Relaxed structures: amorphous As36Ga28S36

A learned potential made each cell by melting and quenching, and DFT then relaxed it at 0 K.

A cell of the glass, with its volume free (As36Ga28S36), relaxed in r2SCAN+rVV10:
100
Lattice="13.2823 0 0 0 13.2823 0 0 0 13.2823" pbc="T T T"
As 4.354 7.938 0.155
As 8.082 9.211 0.416
Ga 1.652 11.363 0.373
Ga 5.297 4.151 0.486
S 12.73 11.979 0.902
S 3.156 3.329 1.027
Ga 3.284 1.013 1.174
S 9.492 3.389 1.211
Ga 7.415 11.404 1.329
S 8.837 13.199 1.594
Ga 7.43 1.96 1.735
Ga 13.074 0.872 1.855
S 5.329 0.492 2.058
S 2.939 10.671 2.064
As 7.57 7.578 2.166
S 6.687 4.244 2.307
S 12.942 4.413 2.302
S 0.381 7.832 2.25
As 5.204 8.214 2.437
Ga 11.054 3.386 2.901
S 1.808 0.835 2.966
As 3.8 6.278 3.052
Ga 2.434 3.075 3.294
Ga 11.642 7.736 3.317
S 11.502 1.186 3.375
S 10.053 6.143 3.354
Ga 1.676 9.378 3.392
S 10.619 9.863 3.376
S 7.088 11.118 3.689
Ga 8.393 9.188 3.84
Ga 8.588 12.874 3.867
Ga 5.381 4.744 4.096
S 7.559 1.634 4.196
Ga 5.341 0.868 4.337
As 0.782 4.55 4.301
S 4.267 2.844 4.745
As 3.014 7.794 4.793
S 0.499 10.788 4.793
As 10.675 3.28 5.426
As 4.843 9.209 5.55
Ga 11.718 9.957 5.456
S 10.039 12.551 5.536
Ga 9.972 6.698 5.559
S 12.129 7.64 5.617
S 6.841 5.467 5.729
As 13.047 2.795 5.869
S 4.706 12.655 5.885
S 8.589 8.485 6.075
Ga 9.713 1.264 6.539
Ga 6.409 7.591 6.644
As 2.493 3.928 6.849
Ga 1.512 10.73 6.919
As 7.355 1.695 7.01
S 9.981 4.853 6.996
As 1.96 7.346 7.024
S 1.349 12.996 7.196
Ga 7.651 4.054 7.435
As 3.371 9.321 7.594
As 0.269 4.414 7.716
As 11.309 10.749 7.742
Ga 3.699 0.111 7.839
As 3.703 5.827 7.774
As 8.064 11.82 8.17
Ga 12.565 12.776 8.247
As 3.894 2.55 8.35
S 11.198 1.35 8.371
S 13.196 9.57 8.429
As 6.267 10.324 9.037
As 6.234 7.703 9.117
As 7.328 0.611 9.274
S 6.634 4.551 9.398
As 4.223 11.621 9.705
As 9.644 9.083 9.809
Ga 9.595 1.207 10.048
As 0.366 3.382 9.96
As 8.424 6.965 9.998
As 2.996 5.742 10.148
As 2.835 3.235 10.427
S 0.207 12.496 10.409
As 0.504 5.836 10.497
As 8.158 10.895 10.474
Ga 12.977 10.221 10.693
S 9.942 3.385 10.864
As 5.353 13.133 11.227
Ga 7.78 4.083 11.398
As 10.854 9.721 11.88
S 10.112 0.129 12.028
S 1.424 9.55 12.114
As 5.391 6.061 12.249
As 6.023 9.301 12.298
Ga 12.411 13.219 12.252
As 7.869 6.305 12.385
S 6.611 2.479 12.714
S 1.113 5.773 12.685
S 11.348 7.686 12.68
S 2.439 13.266 12.662
Ga 10.578 2.327 12.845
S 12.875 2.043 13.082
As 5.497 11.558 13.064
Ga 0.258 7.799 13.172

A cell of the glass, with its volume free (As36Ga28S36), relaxed in r2SCAN+rVV10:
100
Lattice="13.2709 0 0 0 13.2709 0 0 0 13.2709" pbc="T T T"
As 11.568 10.551 0.014
Ga 9.818 1.341 0.092
As 7.748 2.924 0.06
S 8.997 4.799 0.136
As 9.916 8.695 0.101
S 0.355 9.554 0.342
As 8.315 10.613 0.402
Ga 1.287 11.646 0.649
S 0.986 5.825 0.673
Ga 12.032 6.011 0.89
S 3.541 11.879 0.919
S 2.187 2.152 1.001
S 3.267 8.053 0.993
Ga 4.627 9.812 0.95
Ga 4.18 6.029 1.304
Ga 13.194 1.486 1.379
As 10.976 3.913 1.72
S 6.535 0.378 1.858
Ga 1.295 4.09 1.985
S 6.34 5.824 1.964
S 10.061 0.271 2.221
As 11.083 7.951 2.182
Ga 11.451 11.699 2.225
As 6.562 3.629 2.402
S 0.294 12.682 2.467
As 7.778 10.184 2.755
Ga 4.755 12.659 2.772
S 12.902 3.061 3.123
S 3.131 4.903 3.084
S 5.548 10.367 3.1
Ga 8.127 12.691 3.13
As 9.599 6.328 3.288
Ga 4.389 3.041 3.619
S 3.615 0.908 4.147
S 7.864 3.663 4.242
Ga 8.146 8.017 4.193
S 11.168 10.659 4.272
As 13.103 6.078 4.48
As 0.489 8.462 4.471
As 2.923 8.017 4.696
S 6.149 7.097 5.145
As 3.283 10.434 5.286
S 7.997 12.881 5.33
As 10.842 6.343 5.495
S 12.179 0.766 5.603
Ga 6.506 4.826 5.683
S 4.503 3.732 5.819
Ga 9.463 11.29 5.8
Ga 12.604 11.814 5.771
As 10.568 3.867 5.866
As 1.051 3.158 6.227
S 8.688 9.117 6.183
Ga 4.106 1.451 6.561
As 0.958 5.59 6.666
As 1.378 10.895 6.814
As 0.384 8.688 6.943
Ga 6.548 8.666 6.892
As 2.549 7.431 7.132
As 4.402 9.783 7.432
S 10.972 11.414 7.513
Ga 11.184 0.461 7.598
As 12.267 3.42 7.601
As 5.919 0.321 7.668
S 9.093 1.268 8.045
As 2.42 2.341 8.125
Ga 9.405 3.685 8.079
As 7.171 4.747 8.095
As 12.439 5.77 8.323
As 1.202 0.205 8.478
As 4.462 11.899 8.701
As 7.131 7.104 8.796
S 8.227 10.989 9.231
S 12.489 0.809 9.499
Ga 5.49 1.579 9.762
Ga 8.685 13.126 9.862
S 12.558 10.193 10.049
S 10.251 3.697 10.155
As 6.377 3.887 10.243
As 5.148 7.45 10.226
As 4.243 5.131 10.346
Ga 6.291 11.422 10.306
Ga 0.281 5.744 10.592
S 1.839 7.391 10.624
As 8.73 7.723 10.628
Ga 2.313 12.776 10.583
S 0.911 3.577 10.731
Ga 12.191 12.215 10.941
S 6.867 0.291 11.202
Ga 1.043 9.415 11.216
S 2.943 10.659 11.171
S 3.758 1.203 11.324
Ga 9.726 5.541 11.282
S 10.082 12.866 11.669
S 11.748 6.526 11.872
As 6.753 7.476 12.135
Ga 2.486 3.001 12.162
S 0.618 13.087 12.267
As 6.326 9.883 12.438
S 4.206 4.557 12.603
As 11.807 2.653 13.037

A cell of the glass, with its volume free (As36Ga28S36), relaxed in r2SCAN+rVV10:
100
Lattice="13.3309 0 0 0 13.3309 0 0 0 13.3309" pbc="T T T"
Ga 9.927 9.837 0.556
Ga 10.147 0.109 0.673
S 12.245 10.042 0.875
Ga 6.491 0.278 0.992
As 6.745 8.747 1.04
S 8.474 1.62 1.154
As 2.753 10.047 1.275
S 4.533 1.502 1.438
As 1.672 7.923 1.357
As 12.826 3.449 1.533
As 3.727 6.574 1.612
As 11.424 6.636 1.969
S 0.989 13.022 2.006
As 10.637 4.331 2.263
S 6.324 11.817 2.342
As 4.68 8.728 2.436
As 8.6 9.417 2.543
Ga 12.697 1.264 2.657
Ga 12.672 11.5 2.705
S 10.907 13.06 2.842
S 6.025 4.586 3.015
As 1.051 4.642 3.08
As 9.275 7.129 3.123
Ga 5.114 2.597 3.428
As 13.193 6.812 3.667
S 6.943 1.32 4.259
Ga 5.736 12.673 4.368
S 6.4 7.734 4.5
As 3.291 12.896 4.549
As 12.944 10.016 4.727
As 3.13 2.031 4.826
As 10.955 4.394 4.76
S 3.198 9.505 4.837
S 13.119 1.346 4.992
Ga 13.307 3.649 4.979
Ga 5.699 5.575 4.988
As 10.486 10.202 5.301
As 9.809 7.81 5.436
S 3.363 5.75 5.512
Ga 5.322 9.306 5.696
As 11.807 6.458 5.789
As 11.067 0.724 5.864
S 6.722 11.175 5.918
Ga 7.489 2.606 6.063
As 0.182 11.821 6.306
As 9.927 2.915 6.351
Ga 2.858 7.854 6.358
S 6.598 4.537 6.774
As 2.601 12.075 6.807
As 4.08 2.167 7.107
S 0.679 4.237 7.076
Ga 3.024 4.368 7.365
S 0.87 7.822 7.353
S 4.715 8.502 7.758
Ga 10.611 10.471 7.805
As 2.148 0.862 8.031
S 7.206 1.191 7.987
Ga 6.764 12.25 7.971
As 11.593 1.03 8.26
As 12.97 10.747 8.417
Ga 3.655 10.389 8.547
Ga 12.68 3.199 8.602
Ga 9.213 0.707 9.001
S 11.294 4.978 8.992
S 8.821 11.702 8.968
S 10.608 8.443 9.058
S 3.22 5.655 9.349
Ga 1.677 7.466 9.414
S 5.055 11.929 9.518
As 13.126 12.893 9.538
S 7.942 5.911 9.843
Ga 3.325 0.391 10.14
S 2.34 9.534 10.171
Ga 8.78 7.966 10.433
Ga 9.542 4.526 10.49
S 4.336 2.425 10.588
S 0.471 3.17 10.63
S 9.306 2.185 10.764
Ga 2.639 3.967 10.835
As 6.567 8.874 10.819
Ga 12.433 5.046 11.027
Ga 11.859 8.67 11.038
As 11.3 12.307 11.145
S 0.244 7.036 11.226
S 6.424 0.26 12.054
As 12.94 10.682 12.083
S 2.721 12.901 12.175
Ga 7.635 2.118 12.345
As 11.889 0.986 12.449
S 10.726 4.735 12.418
S 10.108 8.032 12.41
As 6.673 7.041 12.509
As 4.191 7.09 12.574
As 4.012 9.622 12.565
As 6.353 10.495 12.72
S 6.555 4.017 12.795
S 9.147 11.701 12.943
Ga 4.589 2.979 12.96
Ga 0.686 13.279 13.006
S 2.682 4.213 13.062

A cell of the glass, with its volume free (As36Ga28S36), relaxed in r2SCAN+rVV10:
100
Lattice="13.4339 0 0 0 13.4339 0 0 0 13.4339" pbc="T T T"
S 9.152 0.821 0.075
S 4.585 5.899 0.234
S 5.881 12.199 0.532
Ga 8.229 12.327 0.65
S 8.026 3.897 0.857
Ga 0.073 8.737 0.884
S 12.348 12.423 0.994
As 7.874 9.068 1.095
Ga 6.245 2.603 1.214
Ga 6.804 5.679 1.231
Ga 5.574 10.01 1.168
S 1.739 10.225 1.2
S 0.905 6.603 1.257
S 12.331 3.339 1.418
S 10.603 6.499 1.722
Ga 12.603 5.52 2.285
S 4.602 3.434 2.813
As 10.561 10.789 2.815
As 0.02 1.844 2.902
S 7.263 1.416 3.014
As 11.063 2.313 3.037
As 12.337 9.119 3.081
S 6.844 6.562 3.265
As 7.812 12.685 3.277
S 5.189 9.814 3.374
As 8.708 9.14 3.479
As 10.548 7.465 3.731
S 3.16 6.477 3.818
Ga 5.117 5.343 4.148
Ga 5.353 1.87 4.295
Ga 5.716 11.819 4.308
S 3.994 13.39 4.308
As 13.314 12.738 4.367
As 1.121 3.428 4.543
As 10.905 4.16 4.705
As 13.038 5.324 4.651
Ga 0.355 10.33 4.694
Ga 3.938 8.244 4.818
As 11.065 11.963 4.945
As 9.248 0.148 5.079
S 2.571 10.073 5.231
As 8.117 5.058 6.387
As 6.214 2.385 6.495
As 5.664 4.806 6.525
S 5.347 8.059 6.534
Ga 0.438 0.253 6.575
As 11.337 2.739 6.645
S 5.971 11.667 6.605
Ga 4.186 13.216 6.67
As 0.411 2.708 6.774
S 13.168 9.7 6.886
Ga 8.16 12.526 7.061
As 8.501 7.349 7.349
Ga 11.484 11.188 7.308
As 10.972 6.958 7.419
Ga 1.974 10.283 7.455
S 4.348 1.775 7.618
S 2.109 6.26 7.581
S 2.199 12.575 7.66
S 9.382 10.608 7.885
S 12.181 13.222 8.127
Ga 3.818 7.613 8.158
As 10.927 4.601 8.262
As 8.494 4.163 8.728
S 8.309 0.314 8.927
S 3.06 9.479 9.193
Ga 0.617 6.427 9.283
As 12.082 8.08 9.307
As 8.099 6.485 9.649
As 12.766 4.322 9.834
As 4.586 4.267 9.865
As 5.561 6.548 9.857
Ga 9.064 11.88 9.945
S 1.674 1.418 10.038
As 4.918 12.658 10.082
Ga 13.033 13.261 10.296
S 0.982 11.558 11.043
S 11.073 11.871 11.027
Ga 2.775 13.08 11.068
As 6.406 3.263 11.201
As 7.916 10.122 11.191
As 6.41 0.807 11.294
S 1.927 6.721 11.272
As 11.042 7.579 11.48
S 12.293 1.513 11.727
Ga 5.785 11.152 11.768
Ga 3.365 4.881 11.879
As 11.635 5.158 11.852
Ga 1.103 1.85 12.195
Ga 5.592 7.356 12.216
S 12.714 8.938 12.237
Ga 0.43 5.674 12.642
As 4.89 2.066 12.745
S 4.494 9.334 12.697
Ga 11.071 13.326 12.841
S 1.76 3.775 13.183
S 7.789 7.235 13.178
As 9.379 10.356 13.16
S 2.318 0.239 13.36
Ga 0.84 11.872 13.401

A cell of the glass, with its volume free (As36Ga28S36), relaxed in r2SCAN+rVV10:
100
Lattice="13.3215 0 0 0 13.3215 0 0 0 13.3215" pbc="T T T"
As 10.212 7.598 0.06
Ga 3.355 1.457 0.176
S 0.109 10.485 0.42
As 3.32 6.08 0.523
Ga 6.628 8.902 0.484
Ga 1.781 12.005 0.572
As 12.465 1.906 0.775
As 5.175 13.227 0.798
As 3.983 11.143 1.144
Ga 10.922 13.291 1.206
S 7.342 4.169 1.344
As 2.18 8.163 1.363
S 8.697 0.665 1.517
As 0.009 6.974 1.48
S 7.67 10.611 1.522
S 11.214 3.63 1.827
Ga 8.977 2.869 2.155
S 9.83 7.003 2.195
S 2.611 2.485 2.256
S 5.984 7.635 2.394
Ga 7.807 6.061 2.471
Ga 2.607 4.918 2.559
Ga 13.06 11.133 2.553
Ga 0.572 1.375 2.654
S 1.498 12.632 2.9
S 11.049 11.875 2.975
Ga 6.851 9.63 3.362
As 0.429 5.637 3.474
S 6.174 1.373 3.699
As 2.814 8.681 3.717
S 4.457 4.591 3.909
Ga 4.184 2.297 4.023
Ga 11.464 3.56 4.158
S 9.412 2.415 4.382
As 0.641 9.594 4.45
S 5.322 11.048 4.511
S 13.142 2.118 4.675
S 7.431 5.344 4.672
S 8.452 8.847 4.774
As 1.286 7.292 5.11
Ga 6.484 13.021 5.118
S 8.718 12.521 5.427
S 2.973 1.17 5.618
S 11.158 5.193 5.668
Ga 9.114 4.285 5.782
Ga 7.343 7.208 5.962
Ga 4.281 4.929 6.169
As 1.19 11.322 6.195
Ga 1.282 2.518 6.44
Ga 8.871 10.467 6.436
S 2.01 4.759 6.528
S 5.082 7.007 6.753
Ga 5.093 10.941 6.824
S 11.791 0.232 6.868
S 5.648 3.335 6.966
S 10.832 9.729 7.175
Ga 9.63 0.32 7.321
S 5.799 13.1 7.334
Ga 12.283 11.439 7.388
Ga 4.313 1.574 7.463
S 6.921 9.788 7.599
As 9.08 2.716 7.757
S 8.462 6.668 7.82
As 2.89 10.387 7.767
As 0.099 8.46 8.45
Ga 6.385 6.349 8.668
As 0.847 2.188 8.845
Ga 1.379 4.608 8.848
As 2.574 8.13 8.83
As 11.056 3.476 9.01
As 12.809 6.219 9.212
S 8.986 12.496 9.186
As 7.373 2.054 9.342
As 3.112 1.454 9.535
S 12.844 11.81 9.68
As 6.36 4.223 9.898
Ga 6.786 9.481 9.858
As 2.808 11.53 10.046
S 2.983 5.415 10.17
As 10.026 5.492 10.162
S 5.505 7.68 10.288
Ga 10.867 12.943 10.384
Ga 4.066 3.478 10.639
As 12.833 9.632 10.609
As 11.111 2.043 10.947
As 5.189 11.107 10.9
As 2.004 9.239 10.995
S 8.698 9.312 11.007
As 8.733 2.182 11.405
As 8.141 4.644 11.6
As 13.115 6.793 11.587
As 5.957 13.259 11.798
As 7.996 7.541 12.239
As 11.16 5.48 12.371
S 10.285 12.103 12.512
S 1.472 0.517 12.623
Ga 8.299 13.292 12.634
As 4.452 9.613 12.696
S 4.409 3.312 12.838
As 1.042 5.289 13.169

A cell of the glass, with its volume free (As36Ga28S36), relaxed in r2SCAN+rVV10:
100
Lattice="13.374 0 0 0 13.374 0 0 0 13.374" pbc="T T T"
S 6.795 6.679 0.068
Ga 4.972 5.127 0.177
As 2.764 6.278 0.17
As 0.788 4.703 0.385
S 11.268 0.919 0.61
Ga 10.204 2.993 0.694
S 1.122 9.991 0.663
Ga 12.252 9.963 0.839
S 8.287 12.153 0.766
S 5.139 0.607 0.922
S 1.08 0.018 1.265
Ga 6.943 1.982 1.476
S 12.319 7.721 1.631
S 9.086 8.918 1.69
As 2.141 3.268 1.806
S 5.973 4.023 2.044
Ga 7.61 7.225 2.194
Ga 1.037 8.494 2.314
S 2.592 6.838 2.38
S 11.591 11.348 2.681
S 3.718 11.241 2.902
As 1.017 1.44 2.957
Ga 10.535 7.557 3.031
Ga 4.549 13.244 2.967
As 10.172 3.155 3.148
As 8.65 1.303 3.157
S 9.074 5.876 3.307
S 5.824 7.885 3.439
Ga 9.558 10.412 3.408
Ga 1.607 4.932 3.525
Ga 4.861 3.552 4.025
As 7.465 11.525 3.963
As 12.14 1.941 4.149
S 12.934 5.471 4.283
S 1.112 9.187 4.507
S 4.556 1.351 4.586
Ga 12.504 10.329 4.575
S 10.682 8.918 4.938
Ga 2.699 10.949 4.926
S 3.243 4.689 5.02
Ga 6.583 9.516 5.019
As 7.844 1.6 5.373
S 6.584 4.501 5.403
As 11.114 0.035 5.46
Ga 5.863 6.704 5.476
Ga 12.478 3.852 5.834
As 1.588 12.977 5.78
As 8.026 12.654 6.075
As 4.482 9.82 6.209
As 3.716 7.483 6.378
S 7.685 7.915 6.375
As 12.856 11.919 6.383
S 0.916 2.942 6.887
S 10.545 4.471 6.942
Ga 9.487 2.471 7.053
As 5.804 12.839 7.09
S 11.072 0.929 7.482
Ga 5.805 4.02 7.497
As 12.618 7.06 7.683
As 2.592 0.181 8.03
As 0.207 9.32 8.203
S 3.849 5.014 8.299
As 5.804 1.715 8.377
As 4.421 8.655 8.418
As 11.182 10.109 8.401
Ga 6.751 7.832 8.523
As 7.04 11.281 8.59
Ga 1.906 3.898 8.663
As 10.504 7.699 8.8
S 7.995 2.019 8.947
S 7.033 5.452 8.937
As 3.049 11.357 9.048
As 0.526 0.95 9.151
As 0.275 5.712 9.444
Ga 8.049 13.167 9.75
As 12.127 3.854 9.987
Ga 5.247 11.554 10.238
Ga 5.115 5.346 10.257
S 7.881 8.634 10.369
As 2.204 2.269 10.479
As 0.284 9.369 10.681
Ga 11.564 11.084 10.696
S 10.101 13.232 10.702
As 0.177 12.639 10.935
S 4.352 7.359 10.965
S 6.177 0.163 11.192
As 10.239 5.036 11.17
As 10.944 7.394 11.211
As 2.061 11.07 11.277
As 0.018 7.06 11.508
As 0.355 3.13 11.841
S 5.049 3.73 11.789
Ga 6.224 8.32 11.854
S 5.207 10.412 12.404
S 10.735 10.557 12.705
Ga 9.421 0.185 12.832
Ga 13.265 0.84 12.858
S 8.267 2.312 12.975
Ga 6.354 12.297 13.1
S 10.932 4.942 13.307
